Relaxed structures: amorphous Al0.9In0.1O1.5 on 4H-SiC

The learned potential PET-MAD made the insulator by melting and quenching. DFT then relaxed each cell, the stacks only partly.

A periodic stack with two interfaces, and hydrogen caps where the channel is cut (Al41C120H24In5O81Si120), relaxed in r2SCAN:
391
Lattice="9.2284 5.328 0 -9.2284 5.328 0 0 0 46.3062" pbc="T T T"
Si 9.206 5.322 0.012
Si 1.472 7.936 0.025
Si -1.577 7.939 0.052
C 0.011 1.761 0.61
C -4.628 4.412 0.641
C -1.541 4.404 0.605
C 1.528 4.42 0.574
C -6.171 7.075 0.578
C -3.111 7.056 0.624
C 3.044 7.088 0.601
C 6.134 7.059 0.586
C -1.546 9.733 0.633
C 1.525 9.73 0.629
C 4.611 4.409 0.668
C -0.035 7.078 0.68
Si 0.006 1.782 2.493
Si 3.072 1.776 2.48
Si -4.616 4.441 2.505
Si -1.537 4.438 2.488
Si 1.535 4.437 2.473
Si 4.614 4.439 2.515
Si 7.688 4.439 2.511
Si -3.086 7.097 2.504
Si -0.005 7.103 2.531
Si 3.071 7.106 2.496
Si 6.148 7.098 2.484
Si 1.538 9.764 2.509
C -1.538 0.888 3.142
C 1.538 0.888 3.142
C -6.152 3.552 3.142
C -3.076 3.552 3.142
C 0 3.552 3.142
C 3.076 3.552 3.142
C 6.152 3.552 3.142
C -4.614 6.216 3.142
C -1.538 6.216 3.142
C 1.538 6.216 3.142
C 4.614 6.216 3.142
C 0 8.88 3.142
Si -1.538 0.888 5.036
Si 1.538 0.888 5.036
Si -6.152 3.552 5.036
Si -3.076 3.552 5.036
Si 0 3.552 5.036
Si 3.076 3.552 5.036
Si 6.152 3.552 5.036
Si -4.614 6.216 5.036
Si -1.538 6.216 5.036
Si 1.538 6.216 5.036
Si 4.614 6.216 5.036
Si 0 8.88 5.036
C -3.076 1.776 5.666
C 0 1.776 5.666
C 3.076 1.776 5.666
C -7.69 4.44 5.666
C -4.614 4.44 5.666
C -1.538 4.44 5.666
C 1.538 4.44 5.666
C 4.614 4.44 5.666
C 7.69 4.44 5.666
C -3.076 7.104 5.666
C 0 7.104 5.666
C 3.076 7.104 5.666
Si -3.076 1.776 7.554
Si 0 1.776 7.554
Si 3.076 1.776 7.554
Si -7.69 4.44 7.554
Si -4.614 4.44 7.554
Si -1.538 4.44 7.554
Si 1.538 4.44 7.554
Si 4.614 4.44 7.554
Si 7.69 4.44 7.554
Si -3.076 7.104 7.554
Si 0 7.104 7.554
Si 3.076 7.104 7.554
C 0 0 8.178
C -4.614 2.664 8.178
C -1.538 2.664 8.178
C 1.538 2.664 8.178
C 4.614 2.664 8.178
C -6.152 5.328 8.178
C -3.076 5.328 8.178
C 0 5.328 8.178
C 3.076 5.328 8.178
C 6.152 5.328 8.178
C -1.538 7.992 8.178
C 1.538 7.992 8.178
Si 0 0 10.071
Si -4.614 2.664 10.071
Si -1.538 2.664 10.071
Si 1.538 2.664 10.071
Si 4.614 2.664 10.071
Si -6.152 5.328 10.071
Si -3.076 5.328 10.071
Si 0 5.328 10.071
Si 3.076 5.328 10.071
Si 6.152 5.328 10.071
Si -1.538 7.992 10.071
Si 1.538 7.992 10.071
C -3.076 1.776 10.702
C 0 1.776 10.702
C 3.076 1.776 10.702
C -7.69 4.44 10.702
C -4.614 4.44 10.702
C -1.538 4.44 10.702
C 1.538 4.44 10.702
C 4.614 4.44 10.702
C 7.69 4.44 10.702
C -3.076 7.104 10.702
C 0 7.104 10.702
C 3.076 7.104 10.702
H -3.076 1.776 11.772
H 0 1.776 11.772
H 3.076 1.776 11.772
H -7.69 4.44 11.772
H -4.614 4.44 11.772
H -1.538 4.44 11.772
H 1.538 4.44 11.772
H 4.614 4.44 11.772
H 7.69 4.44 11.772
H -3.076 7.104 11.772
H 0 7.104 11.772
H 3.076 7.104 11.772
H -3.076 1.776 15.632
H 0 1.776 15.632
H 3.076 1.776 15.632
H -7.69 4.44 15.632
H -4.614 4.44 15.632
H -1.538 4.44 15.632
H 1.538 4.44 15.632
H 4.614 4.44 15.632
H 7.69 4.44 15.632
H -3.076 7.104 15.632
H 0 7.104 15.632
H 3.076 7.104 15.632
C -3.076 1.776 16.702
C 0 1.776 16.702
C 3.076 1.776 16.702
C -7.69 4.44 16.702
C -4.614 4.44 16.702
C -1.538 4.44 16.702
C 1.538 4.44 16.702
C 4.614 4.44 16.702
C 7.69 4.44 16.702
C -3.076 7.104 16.702
C 0 7.104 16.702
C 3.076 7.104 16.702
Si 0 0 17.333
Si -4.614 2.664 17.333
Si -1.538 2.664 17.333
Si 1.538 2.664 17.333
Si 4.614 2.664 17.333
Si -6.152 5.328 17.333
Si -3.076 5.328 17.333
Si 0 5.328 17.333
Si 3.076 5.328 17.333
Si 6.152 5.328 17.333
Si -1.538 7.992 17.333
Si 1.538 7.992 17.333
C 0 0 19.227
C -4.614 2.664 19.227
C -1.538 2.664 19.227
C 1.538 2.664 19.227
C 4.614 2.664 19.227
C -6.152 5.328 19.227
C -3.076 5.328 19.227
C 0 5.328 19.227
C 3.076 5.328 19.227
C 6.152 5.328 19.227
C -1.538 7.992 19.227
C 1.538 7.992 19.227
Si -3.076 1.776 19.85
Si 0 1.776 19.85
Si 3.076 1.776 19.85
Si -7.69 4.44 19.85
Si -4.614 4.44 19.85
Si -1.538 4.44 19.85
Si 1.538 4.44 19.85
Si 4.614 4.44 19.85
Si 7.69 4.44 19.85
Si -3.076 7.104 19.85
Si 0 7.104 19.85
Si 3.076 7.104 19.85
C -3.076 1.776 21.738
C 0 1.776 21.738
C 3.076 1.776 21.738
C -7.69 4.44 21.738
C -4.614 4.44 21.738
C -1.538 4.44 21.738
C 1.538 4.44 21.738
C 4.614 4.44 21.738
C 7.69 4.44 21.738
C -3.076 7.104 21.738
C 0 7.104 21.738
C 3.076 7.104 21.738
Si -1.538 0.888 22.369
Si 1.538 0.888 22.369
Si -6.152 3.552 22.369
Si -3.076 3.552 22.369
Si 0 3.552 22.369
Si 3.076 3.552 22.369
Si 6.152 3.552 22.369
Si -4.614 6.216 22.369
Si -1.538 6.216 22.369
Si 1.538 6.216 22.369
Si 4.614 6.216 22.369
Si 0 8.88 22.369
C -1.538 0.888 24.262
C 1.538 0.888 24.262
C -6.152 3.552 24.262
C -3.076 3.552 24.262
C 0 3.552 24.262
C 3.076 3.552 24.262
C 6.152 3.552 24.262
C -4.614 6.216 24.262
C -1.538 6.216 24.262
C 1.538 6.216 24.262
C 4.614 6.216 24.262
C 0 8.88 24.262
Si -3.07 1.783 24.932
Si -0.002 1.778 24.904
Si 3.082 1.78 24.887
Si -4.614 4.446 24.887
Si -1.536 4.441 24.896
Si 4.619 4.447 24.891
Si 7.695 4.449 24.889
Si -7.692 4.45 24.931
Si 1.539 4.451 24.921
Si -3.078 7.111 24.921
Si 0.004 7.107 24.872
Si 3.082 7.109 24.884
C -4.606 4.466 26.746
C 0.018 7.123 26.718
C 3.103 7.127 26.738
C 0.01 1.794 26.781
C 3.096 1.798 26.75
C -1.528 4.456 26.764
C 4.637 4.469 26.758
C 7.709 4.465 26.751
C -3.07 7.134 26.849
C -3.051 1.802 26.871
C -7.686 4.471 26.866
C 1.549 4.477 26.852
Si -4.621 2.717 27.411
Si 1.56 2.669 27.377
Si 4.593 2.724 27.427
Si -3.069 5.327 27.409
Si 6.184 5.324 27.425
Si -6.11 5.369 27.424
Si -0.03 5.387 27.409
Si 3.129 5.379 27.416
Si -1.485 8.028 27.362
Si 1.56 7.985 27.384
Si -0.029 0.043 27.485
Si -1.486 2.712 27.472
O 1.604 2.485 28.998
O -4.803 2.853 29.032
O -3.078 5.134 29.02
O 3.368 5.501 29.042
O -0.281 5.567 29.029
O 1.584 7.734 28.982
O -1.218 8.131 28.976
O -1.258 2.84 29.111
O 4.35 2.9 29.056
O 6.241 5.093 29.055
O -5.895 5.513 29.052
O 8.942 5.487 29.122
Al 4.768 4.532 30.145
Al -6.089 7.116 30.071
Al 0.014 7.125 30.085
Al 3.198 7.151 30.067
Al -1.395 9.569 30.082
Al 0.156 2.124 30.161
Al -4.592 4.548 30.197
Al -1.567 4.684 30.222
O 6.276 3.634 30.986
O 0.113 3.852 30.977
O 4.625 6.176 31.025
O -4.638 6.348 31.013
O 1.601 6.461 30.958
O 0.041 8.72 31.048
O 1.654 1.404 31.092
O -3.032 3.901 31.053
O -1.577 6.366 31.067
O 3.223 8.775 31.069
O 3.188 3.727 31.184
Al 1.608 4.748 31.349
O -0.87 1.223 31.576
In -2.935 1.943 31.579
Al -3.119 7.228 31.554
Al 1.64 8.772 31.868
Al 0.741 1 32.531
O -7.826 4.782 33.038
O 1.639 4.906 33.139
In 3.346 2.973 33.154
O -3.767 7.596 33.25
O 2.08 7.752 33.405
O -3.808 2.441 33.473
O 1.341 2.29 33.636
O -1.211 3.501 33.785
Al 0.437 3.809 33.938
Al 3.818 7.81 34.116
Al 1.751 6.24 34.507
Al -2.479 2.733 34.595
Al 1.509 9.174 34.659
O 3.506 6.252 34.914
O -5.805 4.017 35.01
Al -3.713 7.891 35.01
O 3.892 3.335 35.119
O 0.042 9.832 35.23
O 0.678 4.995 35.302
O -2.061 1.231 35.385
O 1.381 7.617 35.755
O 6.368 3.879 35.855
Al 7.795 4.981 35.902
O -3.812 6.374 35.908
O -3.21 3.52 36.02
Al -4.5 4.729 36.054
In 4.266 4.97 36.394
Al 0.662 4.782 37.002
In -2.257 2.068 37.371
O -0.435 3.505 37.513
O 8.221 5.584 37.543
Al 1.487 7.743 37.498
O 2.379 4.553 37.569
O -5.01 4.924 37.725
O 5.217 6.248 37.742
O 0.644 6.273 38.087
In -3.798 6.736 38.208
O 1.473 9.406 38.194
O 3 7.532 38.415
Al -8.907 5.316 38.621
Al -5.896 3.955 38.903
O 1.111 1.603 39.109
Al -0.083 2.951 39.136
Al 1.891 5.36 39.118
Al 4.452 6.686 39.322
O -1.607 2.136 39.523
O 3.944 2.856 39.885
O -4.469 3.095 39.875
O 0.704 4.301 39.973
Al 2.621 1.739 40.066
O -6.166 5.307 40.107
O 3.26 5.588 40.125
O -0.542 10.181 40.114
O 5.631 5.593 40.33
Al 7.299 6.005 40.464
O -2.013 4.808 40.626
Al -3.423 3.919 41.05
Al 4.326 4.304 40.982
Al -0.415 4.883 41.347
O 2.27 1.626 41.842
Al -0.146 9.99 41.819
Al -6.227 5.319 41.896
O -1.184 0.8 42.125
O 0.076 6.308 42.115
O -4.657 4.669 42.242
O 0.006 3.363 42.334
O 5.503 3.974 42.428
O 3.045 4.075 42.375
O -7.698 4.462 42.377
O -2.861 3 42.471
O -0.891 8.716 42.678
Al 1.709 3.032 42.856
Al -1.313 2.351 43.002
Al -0.189 7.06 43.648
Al -2.377 9.064 43.57
Al -3.872 3.911 43.679
Al 4.235 4.232 43.725
Al 1.461 9.699 44.139
O 1.583 2.665 44.558
O 1.225 8.016 44.644
O -1.5 2.523 44.684
O -4.661 2.734 44.659
O 4.608 2.773 44.663
O 6.164 4.996 44.653
O -6.282 5.122 44.65
O -3.157 5.151 44.655
O 3.294 5.321 44.699
O -0.054 5.595 44.678
O -1.626 7.833 44.711
O 0.069 10.574 44.692
Si 1.537 2.661 46.177
Si -1.537 2.628 46.274
Si 4.597 2.654 46.276
Si -6.152 5.295 46.287
Si -3.091 5.283 46.26
Si -0.022 5.339 46.252
Si 3.094 5.317 46.283
Si 6.141 5.268 46.278
Si 4.587 7.977 46.265
